Relaxed crystal structures

ScI4 (P-1), relaxed in vdW-DF-cx:
{"group": "P-1", "cell": {"a": 7.294, "b": 7.988, "c": 7.541, "alpha": 73.84, "beta": 90.65, "gamma": 85.01}, "sites": [["Sc", "2i", 0.258, 0.3942, 0.0988], ["I", "2i", 0.0471, 0.7086, 0.0891], ["I", "2i", 0.1732, 0.1937, 0.4462], ["I", "2i", 0.4165, 0.0319, 0.1616], ["I", "2i", 0.4205, 0.5034, 0.7477]]}

ScO(OH) (R-3m), relaxed in vdW-DF-cx:
{"group": "R-3m", "cell": {"a": 3.396, "c": 23.053}, "sites": [["Sc", "6c", 0, 0, 0.3933], ["O", "6c", 0, 0, 0.2986], ["O", "6c", 0, 0, 0.1145], ["H", "6c", 0, 0, 0.1568]]}

Sc2ON2H2 (P-3m1), relaxed in vdW-DF-cx:
{"group": "P-3m1", "cell": {"a": 3.259, "c": 7.926}, "sites": [["O", "1a", 0, 0, 0], ["Sc", "2d", "1/3", "2/3", 0.1783], ["N", "2d", "2/3", "1/3", 0.2928], ["H", "2d", "2/3", "1/3", 0.423]]}

Sc4O4(OH)2S (R-3m), relaxed in vdW-DF-cx:
{"group": "R-3m", "cell": {"a": 3.455, "c": 41.631}, "sites": [["S", "3a", 0, 0, 0], ["Sc", "6c", 0, 0, 0.2903], ["Sc", "6c", 0, 0, 0.4415], ["O", "6c", 0, 0, 0.3895], ["O", "6c", 0, 0, 0.2385], ["O", "6c", 0, 0, 0.1379], ["H", "6c", 0, 0, 0.1614]]}

Sc4O4(OH)2Se (R-3m), relaxed in vdW-DF-cx:
{"group": "R-3m", "cell": {"a": 3.479, "c": 42.199}, "sites": [["Se", "3a", 0, 0, 0], ["Sc", "6c", 0, 0, 0.2878], ["Sc", "6c", 0, 0, 0.4425], ["O", "6c", 0, 0, 0.3914], ["O", "6c", 0, 0, 0.237], ["O", "6c", 0, 0, 0.1384], ["H", "6c", 0, 0, 0.1615]]}

Lu2Sc2O4(OH)2Se (R-3m), relaxed in vdW-DF-cx:
{"group": "R-3m", "cell": {"a": 3.574, "c": 42.652}, "sites": [["Se", "3a", 0, 0, 0], ["Lu", "6c", 0, 0, 0.287], ["Sc", "6c", 0, 0, 0.4443], ["O", "6c", 0, 0, 0.394], ["O", "6c", 0, 0, 0.2345], ["O", "6c", 0, 0, 0.139], ["H", "6c", 0, 0, 0.1619]]}

Lu2Sc2O4(OH)2Se (R3m), relaxed in vdW-DF-cx:
{"group": "R3m", "cell": {"a": 3.576, "c": 43.475}, "sites": [["Se", "3a", 0, 0, 0], ["Sc", "3a", 0, 0, 0.7101], ["Sc", "3a", 0, 0, 0.6232], ["Lu", "3a", 0, 0, 0.4401], ["Lu", "3a", 0, 0, 0.2266], ["O", "3a", 0, 0, 0.3883], ["O", "3a", 0, 0, 0.2784], ["O", "3a", 0, 0, 0.7593], ["O", "3a", 0, 0, 0.574], ["O", "3a", 0, 0, 0.1363], ["O", "3a", 0, 0, 0.8633], ["H", "3a", 0, 0, 0.1587], ["H", "3a", 0, 0, 0.8409]]}

Y2Sc2O4(OH)2Se (R-3m), relaxed in vdW-DF-cx:
{"group": "R-3m", "cell": {"a": 3.622, "c": 42.884}, "sites": [["Se", "3a", 0, 0, 0], ["Sc", "6c", 0, 0, 0.2893], ["Y", "6c", 0, 0, 0.4419], ["O", "6c", 0, 0, 0.3887], ["O", "6c", 0, 0, 0.2397], ["O", "6c", 0, 0, 0.139], ["H", "6c", 0, 0, 0.1618]]}

Y2Sc2O4(OH)2Se (P63/mmc), relaxed in vdW-DF-cx:
{"group": "P6_3/mmc", "cell": {"a": 3.625, "c": 28.541}, "sites": [["Se", "2c", "1/3", "2/3", 0.25], ["Sc", "4f", "2/3", "1/3", 0.1841], ["Y", "4e", 0, 0, 0.087], ["O", "4e", 0, 0, 0.1671], ["O", "4f", "2/3", "1/3", 0.1094], ["O", "4f", "1/3", "2/3", 0.0414], ["H", "4f", "1/3", "2/3", 0.0072]]}

Y2Sc2O4(OH)2Se (Cmmm), relaxed in vdW-DF-cx:
{"group": "Cmmm", "cell": {"a": 3.497, "b": 27.478, "c": 3.875}, "sites": [["Y", "4i", 0, 0.0681, 0], ["Sc", "4j", 0, 0.3536, 0.5], ["O", "4i", 0, 0.3816, 0], ["O", "4j", 0, 0.1033, 0.5], ["O", "4j", 0, 0.1955, 0.5], ["H", "4j", 0, 0.2309, 0.5], ["Se", "2c", 0.5, 0, 0.5]]}

Y2Sc2O4(OH)2Se (Amm2), relaxed in vdW-DF-cx:
{"group": "Amm2", "cell": {"a": 3.48, "b": 25.493, "c": 3.886}, "sites": [["Se", "2a", 0, 0, 0], ["Y", "4e", 0.5, 0.0735, 0.497], ["Sc", "4d", 0, 0.1582, 0.0006], ["O", "4e", 0.5, 0.1106, -0.0031], ["O", "4d", 0, 0.1289, 0.4992], ["O", "4e", 0.5, 0.212, 0.0102], ["H", "4e", 0.5, 0.2417, 0.178]]}
